Relaxed structures from a DFT study of Cr on Si's site in Si3N4 (P63/m)

They can include metastable forms and reference structures, such as a clean host or a free molecule. Learned potentials proposed many of the starting structures, and made any amorphous part.

A periodic cell (CrN96Si71, charge -2, net moment 4 μB), relaxed in DD-r2SCAN (24.8% exact exchange):
168
Lattice="0 -13.1054 0 11.3496 -6.5527 0 -3.7832 6.5527 11.5686" pbc="T T T"
N 8.578 -15.25 0.726
Si 5.364 -14.616 0.724
Si 9.986 -14.26 0.729
N 5.18 -12.905 0.715
N 1.354 -11.157 0.715
N 8.941 -11.145 0.737
Si -0.218 -10.452 0.722
Si 7.358 -10.433 0.739
N -0.002 -8.747 0.711
N 4.794 -8.734 0.71
N 7.569 -8.732 0.69
Si 1.581 -8.074 0.716
Si 9.15 -8.06 0.729
Si 6.183 -7.676 0.696
N 1.411 -6.353 0.718
N 8.997 -6.341 0.72
N 5.161 -4.481 0.685
Si 3.572 -3.868 0.715
N 1.028 -2.185 0.709
N 3.772 -2.162 0.725
Si 2.398 -1.144 0.719
N 6.227 -6.596 1.919
N 3.764 -10.961 2.114
N 2.392 -8.538 2.149
Si 6.005 -4.991 2.129
N 10.332 -17.492 2.169
Si 7.787 -15.729 2.181
N 6.202 -15.04 2.173
N 2.35 -13.323 2.168
N 9.994 -13.323 2.167
Si 5.154 -11.958 2.165
Si 2.19 -11.605 2.161
Si 9.781 -11.614 2.174
N 6.564 -10.977 2.168
Si 3.985 -9.241 2.173
N 10.031 -8.487 2.151
Si 1.393 -5.412 2.169
Si 8.918 -5.403 2.174
N 0.015 -4.38 2.165
N 2.784 -4.39 2.166
N 7.592 -4.31 2.182
Si 0.222 -2.672 2.16
N 8.584 -15.212 3.621
Si 5.363 -14.608 3.618
Si 10.004 -14.247 3.624
N 5.163 -12.899 3.616
N 8.947 -11.254 3.619
N 1.366 -11.153 3.611
Si -0.212 -10.45 3.614
Si 7.39 -10.473 3.616
N 4.678 -8.86 3.617
N 7.725 -8.864 3.612
N 0.01 -8.744 3.62
Si 1.605 -8.085 3.616
Si 9.176 -8.085 3.613
Cr 6.217 -7.648 3.615
N 1.427 -6.359 3.615
N 8.981 -6.351 3.616
N 5.181 -4.563 3.617
Si 3.6 -3.9 3.616
N 1.029 -2.197 3.61
N 3.784 -2.184 3.613
Si 2.403 -1.162 3.608
N 2.349 -0.218 5.047
Si 5.154 -11.958 5.068
Si 2.19 -11.606 5.062
N 3.764 -10.962 5.116
N 6.564 -10.977 5.065
Si 3.985 -9.242 5.061
N 2.392 -8.538 5.084
N -1.356 -6.77 5.082
Si 1.393 -5.412 5.062
Si 8.918 -5.402 5.058
Si -1.569 -5.061 5.065
Si 6.005 -4.99 5.106
N 0.014 -4.381 5.062
N 2.785 -4.391 5.067
N 7.593 -4.309 5.058
Si 0.222 -2.673 5.061
Si 7.787 -2.623 5.06
N -1.32 -1.935 5.075
N 6.202 -1.935 5.063
N -1.017 2.168 5.06
N 6.224 -6.596 5.31
N 8.578 -15.246 6.517
N 5.181 -12.906 6.518
N 1.355 -11.155 6.506
N 8.938 -11.149 6.503
Si -0.217 -10.451 6.506
Si 7.355 -10.433 6.495
N -0.001 -8.745 6.532
N 4.794 -8.735 6.523
N 7.568 -8.731 6.536
Si 1.583 -8.073 6.517
Si 9.148 -8.06 6.497
Si -1.363 -7.705 6.523
Si 6.181 -7.675 6.533
N 1.409 -6.353 6.513
N 8.997 -6.34 6.512
Si 3.573 -3.869 6.519
N 1.027 -2.19 6.51
N 3.772 -2.164 6.499
Si 5.363 -1.511 6.512
Si 2.397 -1.146 6.494
N 5.163 -4.48 6.55
Si -1.588 -5.04 7.95
N -0.004 -4.376 7.947
Si 0.204 -2.669 7.947
N -1.368 -1.962 7.95
N 2.365 -0.203 7.929
Si 2.195 1.513 7.949
Si 5.156 -11.955 7.955
N 3.779 -10.926 7.972
N 6.555 -10.943 7.95
Si 3.997 -9.216 7.96
N 2.413 -8.517 7.966
N -1.397 -6.755 7.963
N 6.136 -6.759 8.021
Si 1.376 -5.404 7.954
Si 5.975 -5.046 7.96
N 2.767 -4.386 7.96
N 7.566 -4.371 7.958
Si 7.771 -2.663 7.952
N 6.202 -1.95 7.958
Si -2.41 1.149 7.951
N -1.021 2.175 7.957
Si 7.35 -10.44 9.395
N -0.002 -8.732 9.41
N 4.794 -8.733 9.419
N 7.562 -8.735 9.411
Si 1.585 -8.063 9.406
Si -1.377 -7.702 9.404
Si 6.181 -7.704 9.428
N 1.402 -6.347 9.4
N -2.421 -4.591 9.395
N 5.153 -4.583 9.417
Si 3.575 -3.889 9.407
N 1.011 -2.182 9.385
N 3.78 -2.182 9.378
Si -2.203 -1.514 9.393
Si 5.363 -1.51 9.401
Si 2.397 -1.153 9.368
N -2.375 0.204 9.399
N 5.185 0.205 9.401
N 1.365 1.97 9.389
Si -0.209 2.665 9.398
N -2.77 4.386 9.397
Si 5.154 -11.958 10.849
N 6.546 -10.936 10.839
N 2.418 -8.504 10.849
N -1.415 -6.754 10.843
Si 1.375 -5.4 10.847
Si -1.587 -5.036 10.841
N -0.004 -4.372 10.825
N 7.566 -4.372 10.845
Si 0.213 -2.661 10.843
Si 7.772 -2.665 10.841
N -1.372 -1.967 10.835
N 6.201 -1.958 10.843
N 2.351 -0.209 10.777
Si -2.407 1.148 10.844
Si 2.19 1.504 10.845
N -1.019 2.172 10.842
N 3.779 -10.928 10.855
Si 3.987 -9.222 10.858
N 6.169 -6.755 10.867
Si 5.98 -5.041 10.857
N 2.774 -4.39 10.851

A periodic cell (CrN96Si71, net moment 2 μB), relaxed in r2SCAN:
168
Lattice="0 -13.173 0 11.4081 -6.5865 0 -3.8027 6.5865 11.6245" pbc="T T T"
N 8.622 -15.339 0.727
Si 5.393 -14.69 0.727
Si 10.028 -14.321 0.727
N 5.202 -12.966 0.728
N 1.36 -11.208 0.73
N 9.017 -11.213 0.727
Si -0.216 -10.49 0.731
Cr 7.341 -10.451 0.727
N 0.001 -8.776 0.729
N 4.844 -8.791 0.727
N 7.618 -8.674 0.726
Si 1.593 -8.104 0.726
Si 9.236 -8.068 0.728
Si 6.195 -7.7 0.726
N 1.407 -6.38 0.724
N 9.044 -6.351 0.73
N 5.18 -4.606 0.724
Si 3.592 -3.911 0.723
N 1.019 -2.181 0.728
N 3.801 -2.195 0.726
Si 2.419 -1.158 0.728
N 10.387 -17.567 2.188
Si 7.815 -15.838 2.181
N 6.228 -15.139 2.183
N 2.387 -13.382 2.181
N 10.002 -13.38 2.187
Si 5.154 -12.037 2.199
Si 2.196 -11.658 2.181
Si 9.82 -11.655 2.193
N 3.784 -10.984 2.18
Si 4.013 -9.273 2.184
N 2.434 -8.554 2.176
N 10.042 -8.545 2.183
N 6.173 -6.778 2.187
Si 1.382 -5.432 2.177
Si 8.99 -5.416 2.186
Si 6.013 -5.052 2.181
N 0.004 -4.39 2.189
N 2.786 -4.416 2.173
N 7.605 -4.383 2.18
Si 0.214 -2.676 2.183
N 6.545 -11.036 2.285
N 8.624 -15.345 3.636
Si 5.387 -14.702 3.64
Si 10.028 -14.327 3.638
N 1.369 -11.206 3.636
N 8.987 -11.198 3.648
Si -0.211 -10.493 3.639
N 0.003 -8.779 3.637
N 4.819 -8.765 3.634
N 7.604 -8.784 3.635
Si 1.595 -8.105 3.631
Si 9.196 -8.104 3.634
Si 6.22 -7.743 3.634
N 1.41 -6.382 3.628
N 9.012 -6.378 3.631
N 5.18 -4.607 3.632
Si 3.59 -3.916 3.625
N 1.02 -2.178 3.636
N 3.797 -2.203 3.63
Si 2.421 -1.157 3.635
N 5.176 -12.985 3.653
Si 7.396 -10.507 3.671
Si 5.181 -12.023 5.097
Si 2.21 -11.656 5.086
N 3.802 -10.979 5.088
N 6.587 -11.006 5.118
Si 4.013 -9.263 5.087
N 2.428 -8.559 5.084
N -1.408 -6.792 5.091
N 6.195 -6.793 5.084
Si 1.381 -5.434 5.081
Si 8.987 -5.432 5.087
Si -1.588 -5.067 5.097
Si 6.016 -5.067 5.081
N 0.003 -4.392 5.091
N 2.785 -4.417 5.074
N 7.607 -4.391 5.083
Si 0.21 -2.675 5.087
Si 7.816 -2.674 5.088
N -1.375 -1.969 5.086
N 6.23 -1.973 5.09
N 2.39 -0.207 5.087
N -1.021 2.177 5.089
N 8.623 -15.349 6.54
N 5.207 -12.971 6.55
N 1.374 -11.203 6.538
N 8.984 -11.202 6.549
Si -0.211 -10.5 6.54
N -0.001 -8.784 6.541
N 4.821 -8.762 6.539
N 7.606 -8.784 6.542
Si 1.59 -8.109 6.536
Si 9.197 -8.108 6.54
Si -1.382 -7.743 6.542
Si 6.224 -7.743 6.537
N 1.405 -6.386 6.531
N 9.014 -6.383 6.538
N 5.181 -4.615 6.531
Si 3.594 -3.916 6.52
N 1.018 -2.177 6.539
N 3.802 -2.198 6.534
Si 5.393 -1.522 6.543
Si 2.42 -1.157 6.539
Si 7.397 -10.501 6.558
Si 5.183 -12.018 7.999
N 3.803 -10.977 7.993
N 6.585 -10.997 8.005
Si 4.013 -9.261 7.991
N 2.426 -8.561 7.988
N -1.413 -6.794 7.995
N 6.199 -6.792 7.988
Si 1.379 -5.437 7.983
Si -1.591 -5.069 7.999
Si 6.017 -5.067 7.983
N 0.001 -4.393 7.995
N 2.785 -4.42 7.96
N 7.608 -4.391 7.986
Si 0.21 -2.677 7.991
Si 7.815 -2.675 7.992
N -1.374 -1.971 7.992
N 6.23 -1.97 7.996
N 2.391 -0.206 7.991
Si -2.421 1.153 7.99
Si 2.211 1.52 7.99
N -1.019 2.171 7.991
N -0.006 -8.789 9.446
N 4.821 -8.758 9.443
N 7.61 -8.779 9.445
Si 1.584 -8.116 9.439
Si -1.382 -7.744 9.446
Si 6.226 -7.741 9.441
N 1.374 -6.399 9.427
N -2.432 -4.618 9.449
N 5.185 -4.612 9.432
Si 3.594 -3.92 9.408
N 1.017 -2.179 9.444
N 3.801 -2.197 9.443
Si -2.207 -1.518 9.445
Si 5.392 -1.517 9.447
Si 2.417 -1.156 9.442
N -2.392 0.205 9.443
N 1.376 1.979 9.439
Si -0.214 2.671 9.443
N -2.783 4.408 9.444
Si 7.396 -10.493 9.451
N 5.208 0.208 9.453
N 2.742 -4.45 10.793
Si 5.187 -12.003 10.898
N 3.802 -10.969 10.898
N 6.584 -10.981 10.9
Si 4.012 -9.251 10.898
N 2.425 -8.553 10.896
N -1.416 -6.795 10.9
N 6.199 -6.793 10.893
Si 1.352 -5.45 10.88
Si -1.606 -5.072 10.903
Si 6.017 -5.069 10.887
N -0.018 -4.397 10.902
N 7.609 -4.39 10.889
Si 0.211 -2.687 10.894
Si 7.819 -2.676 10.897
N -1.368 -1.967 10.9
N 6.239 -1.958 10.898
N 2.37 -0.192 10.889
Si -2.421 1.154 10.896
Si 2.21 1.535 10.892
N -1.017 2.171 10.896

A periodic cell (CrN96Si71, charge -1, net moment 3 μB), relaxed in r2SCAN:
168
Lattice="0 -13.173 0 11.4081 -6.5865 0 -3.8027 6.5865 11.6245" pbc="T T T"
N 8.62 -15.333 0.728
Si 5.396 -14.668 0.727
Si 10.028 -14.312 0.728
N 5.217 -12.943 0.729
N 1.349 -11.214 0.733
N 9.025 -11.247 0.728
Si -0.221 -10.486 0.737
Cr 7.272 -10.527 0.727
N 0 -8.774 0.732
N 4.846 -8.797 0.727
N 7.612 -8.66 0.725
Si 1.595 -8.104 0.725
Si 9.192 -8.087 0.73
Si 6.223 -7.716 0.725
N 1.407 -6.38 0.721
N 9.053 -6.348 0.733
N 5.183 -4.596 0.722
Si 3.595 -3.905 0.718
N 1.019 -2.187 0.728
N 3.804 -2.186 0.724
Si 2.413 -1.16 0.729
N 10.382 -17.56 2.193
Si 7.813 -15.834 2.182
N 6.227 -15.13 2.185
N 2.379 -13.384 2.181
N 10.011 -13.382 2.194
Si 5.156 -12.025 2.227
Si 2.189 -11.66 2.182
Si 9.808 -11.651 2.184
N 3.768 -10.987 2.185
Si 4.019 -9.279 2.182
N 2.434 -8.556 2.175
N 10.04 -8.544 2.183
N 6.158 -6.773 2.186
Si 1.378 -5.43 2.174
Si 8.99 -5.418 2.183
Si 6.012 -5.054 2.177
N 0.005 -4.391 2.197
N 2.789 -4.419 2.164
N 7.605 -4.379 2.18
Si 0.204 -2.677 2.183
N 6.493 -11.023 2.396
N 8.624 -15.344 3.638
Si 5.381 -14.703 3.644
Si 10.031 -14.326 3.64
N 1.364 -11.209 3.639
Si -0.212 -10.492 3.643
N 0.005 -8.78 3.645
N 4.809 -8.752 3.637
Si 1.598 -8.106 3.628
Si 9.191 -8.108 3.629
Si 6.22 -7.742 3.628
N 1.412 -6.384 3.624
N 9.014 -6.377 3.631
N 5.184 -4.6 3.63
Si 3.591 -3.92 3.615
N 1.018 -2.179 3.636
N 3.793 -2.208 3.624
Si 2.419 -1.159 3.635
N 5.146 -12.998 3.673
N 8.99 -11.196 3.657
Si 7.39 -10.505 3.693
N 7.601 -8.778 3.663
Si 5.188 -12.021 5.105
Si 2.213 -11.656 5.085
N 3.804 -10.978 5.092
Si 4.013 -9.262 5.086
N 2.425 -8.562 5.084
N -1.406 -6.793 5.096
N 6.194 -6.791 5.084
Si 1.382 -5.436 5.076
Si 8.987 -5.434 5.084
Si -1.588 -5.065 5.098
Si 6.019 -5.066 5.077
N 0.005 -4.392 5.096
N 2.787 -4.423 5.058
N 7.61 -4.391 5.08
Si 0.209 -2.675 5.086
Si 7.816 -2.674 5.088
N -1.374 -1.968 5.086
N 6.23 -1.973 5.093
N 2.384 -0.207 5.087
N -1.021 2.177 5.091
N 6.594 -11.011 5.157
N 8.623 -15.349 6.542
N 1.376 -11.201 6.537
Si -0.21 -10.501 6.541
N -0.003 -8.786 6.545
N 4.819 -8.757 6.539
Si 1.589 -8.109 6.534
Si 9.197 -8.11 6.539
Si -1.383 -7.742 6.545
Si 6.226 -7.742 6.535
N 1.402 -6.389 6.523
N 9.014 -6.384 6.536
N 5.189 -4.611 6.524
Si 3.599 -3.918 6.5
N 1.018 -2.175 6.539
N 3.802 -2.198 6.519
Si 5.392 -1.521 6.546
Si 2.421 -1.157 6.539
N 5.204 -12.972 6.56
N 8.991 -11.199 6.559
Si 7.402 -10.503 6.578
N 7.607 -8.784 6.555
N 2.793 -4.425 7.922
Si 5.184 -12.02 8.007
N 3.804 -10.976 7.994
N 6.584 -10.997 8.021
Si 4.013 -9.26 7.991
N 2.424 -8.564 7.986
N -1.417 -6.795 7.998
N 6.202 -6.792 7.985
Si 1.388 -5.436 7.977
Si -1.585 -5.069 8.006
Si 6.016 -5.066 7.984
N 0.006 -4.392 7.997
N 7.61 -4.392 7.98
Si 0.213 -2.676 7.992
Si 7.813 -2.675 7.995
N -1.373 -1.972 7.991
N 6.231 -1.967 7.998
N 2.387 -0.203 7.989
Si -2.423 1.152 7.988
Si 2.212 1.52 7.989
N -1.017 2.166 7.989
N -0.011 -8.796 9.446
N 4.821 -8.756 9.442
N 7.612 -8.78 9.446
Si 1.577 -8.118 9.435
Si -1.385 -7.746 9.448
Si 6.229 -7.739 9.441
N 1.345 -6.413 9.41
N 5.187 -4.609 9.425
Si 3.587 -3.917 9.386
N 1.008 -2.166 9.442
N 3.798 -2.19 9.413
Si -2.203 -1.519 9.447
Si 2.417 -1.155 9.446
N -2.388 0.204 9.441
N 1.377 1.985 9.436
Si -0.215 2.666 9.442
N -2.785 4.407 9.445
Si 7.396 -10.492 9.46
N -2.435 -4.622 9.452
Si 5.387 -1.521 9.455
N 5.207 0.209 9.46
N 2.69 -4.435 10.683
Si 5.186 -12.005 10.906
N 3.801 -10.966 10.897
N 6.579 -10.974 10.906
Si 4.01 -9.248 10.898
N 2.424 -8.545 10.894
N -1.424 -6.798 10.902
N 6.209 -6.796 10.887
Si 1.354 -5.439 10.854
Si -1.612 -5.074 10.908
Si 6.004 -5.064 10.898
N -0.033 -4.4 10.902
N 7.61 -4.391 10.88
Si 0.217 -2.693 10.896
Si 7.809 -2.677 10.898
N -1.368 -1.969 10.901
N 6.238 -1.957 10.901
N 2.355 -0.186 10.887
Si -2.425 1.156 10.894
Si 2.208 1.533 10.891
N -1.015 2.168 10.895

A periodic cell (CrN96Si71, charge -2, net moment 4 μB), relaxed in r2SCAN:
168
Lattice="0 -13.173 0 11.4081 -6.5865 0 -3.8027 6.5865 11.6245" pbc="T T T"
N 8.622 -15.329 0.729
Si 5.392 -14.691 0.728
Si 10.036 -14.332 0.732
N 5.208 -12.971 0.719
N 1.362 -11.214 0.718
N 8.987 -11.204 0.739
Si -0.219 -10.505 0.725
Si 7.396 -10.487 0.742
N -0.002 -8.791 0.715
N 4.818 -8.78 0.713
N 7.609 -8.778 0.695
Si 1.59 -8.115 0.719
Si 9.197 -8.102 0.732
Si 6.214 -7.72 0.709
N 1.419 -6.385 0.721
N 9.043 -6.374 0.724
N 5.187 -4.511 0.692
Si 3.592 -3.889 0.719
N 1.032 -2.195 0.713
N 3.792 -2.174 0.729
Si 2.411 -1.15 0.723
N 6.257 -6.639 1.945
N 3.785 -11.015 2.127
Si 6.036 -5.022 2.144
N 10.387 -17.581 2.179
Si 7.827 -15.812 2.191
N 6.235 -15.119 2.183
N 2.363 -13.39 2.178
N 10.042 -13.389 2.178
Si 5.18 -12.019 2.175
Si 2.203 -11.664 2.172
Si 9.831 -11.671 2.184
N 6.597 -11.032 2.179
Si 4.007 -9.286 2.183
N 2.406 -8.581 2.16
N 10.08 -8.532 2.163
Si 1.4 -5.439 2.179
Si 8.967 -5.43 2.184
N 0.015 -4.402 2.176
N 2.798 -4.412 2.177
N 7.631 -4.335 2.193
Si 0.222 -2.684 2.171
N 8.628 -15.291 3.638
Si 5.391 -14.684 3.635
Si 10.054 -14.32 3.641
N 5.192 -12.966 3.634
N 8.993 -11.301 3.636
N 1.372 -11.21 3.629
Si -0.212 -10.503 3.632
Si 7.425 -10.522 3.634
N 4.705 -8.894 3.634
N 7.753 -8.898 3.63
N 0.01 -8.788 3.637
Si 1.613 -8.125 3.634
Si 9.221 -8.123 3.631
Cr 6.243 -7.694 3.632
N 1.434 -6.391 3.633
N 9.035 -6.382 3.633
N 5.206 -4.584 3.635
Si 3.618 -3.919 3.634
N 1.033 -2.205 3.628
N 3.803 -2.195 3.631
Si 2.415 -1.167 3.626
Si 5.18 -12.02 5.093
Si 2.202 -11.665 5.086
N 3.784 -11.016 5.138
N 6.596 -11.032 5.089
Si 4.007 -9.287 5.086
N 2.406 -8.58 5.108
N -1.366 -6.803 5.105
Si 1.4 -5.439 5.086
Si 8.967 -5.429 5.082
Si -1.578 -5.085 5.089
Si 6.036 -5.021 5.126
N 0.014 -4.402 5.086
N 2.799 -4.414 5.091
N 7.632 -4.334 5.082
Si 0.222 -2.685 5.086
Si 7.827 -2.638 5.085
N -1.329 -1.946 5.098
N 6.235 -1.945 5.088
N 2.362 -0.218 5.073
N -1.022 2.181 5.085
N 6.254 -6.639 5.32
N 8.623 -15.325 6.548
N 5.209 -12.972 6.549
N 1.362 -11.212 6.538
N 8.984 -11.207 6.534
Si -0.217 -10.504 6.538
Si 7.393 -10.487 6.526
Si 1.591 -8.114 6.548
Si 9.195 -8.102 6.529
N 1.417 -6.385 6.544
N 9.044 -6.373 6.543
Si 3.593 -3.891 6.55
N 1.032 -2.199 6.541
N 3.793 -2.176 6.53
Si 5.391 -1.519 6.543
Si 2.41 -1.153 6.526
N -0.001 -8.789 6.563
N 4.817 -8.78 6.556
N 7.608 -8.777 6.566
Si -1.371 -7.744 6.553
Si 6.213 -7.719 6.556
N 5.189 -4.509 6.579
Si 5.183 -12.017 7.993
N 3.798 -10.982 8.011
N 6.589 -11.001 7.988
Si 4.016 -9.264 7.999
N 2.425 -8.561 8.004
N -1.405 -6.79 8.001
Si 1.383 -5.431 7.993
Si -1.596 -5.066 7.988
Si 6.007 -5.074 7.996
N -0.004 -4.398 7.985
N 2.782 -4.409 7.998
N 7.605 -4.393 7.996
Si 0.205 -2.682 7.986
Si 7.811 -2.677 7.99
N -1.375 -1.971 7.988
N 6.234 -1.96 7.996
N 2.377 -0.205 7.969
Si -2.422 1.154 7.989
Si 2.206 1.52 7.989
N -1.025 2.185 7.996
N 6.169 -6.796 8.054
Si 7.388 -10.495 9.44
Si -1.384 -7.742 9.449
N 1.41 -6.38 9.446
N -2.434 -4.615 9.44
N 1.016 -2.192 9.43
N 3.799 -2.194 9.424
Si -2.214 -1.522 9.438
Si 5.391 -1.519 9.447
Si 2.409 -1.158 9.417
N -2.386 0.205 9.444
N 5.213 0.206 9.447
N 1.372 1.978 9.436
Si -0.209 2.677 9.444
N -2.784 4.409 9.442
N -0.002 -8.777 9.456
N 4.819 -8.777 9.464
N 7.601 -8.781 9.456
Si 1.593 -8.105 9.452
Si 6.213 -7.744 9.471
N 5.179 -4.608 9.461
Si 3.594 -3.91 9.452
N 2.365 -0.212 10.835
Si 5.181 -12.02 10.902
N 3.798 -10.984 10.908
N 6.58 -10.994 10.892
Si 4.008 -9.27 10.911
N 2.431 -8.548 10.901
N -1.422 -6.788 10.896
N 6.2 -6.79 10.918
Si 1.383 -5.428 10.9
Si -1.595 -5.063 10.893
Si 6.011 -5.067 10.908
N -0.004 -4.395 10.878
N 2.788 -4.414 10.904
N 7.605 -4.395 10.897
Si 0.213 -2.675 10.895
Si 7.813 -2.678 10.893
N -1.379 -1.977 10.887
N 6.234 -1.967 10.895
Si -2.419 1.154 10.896
Si 2.202 1.509 10.899
N -1.024 2.182 10.895
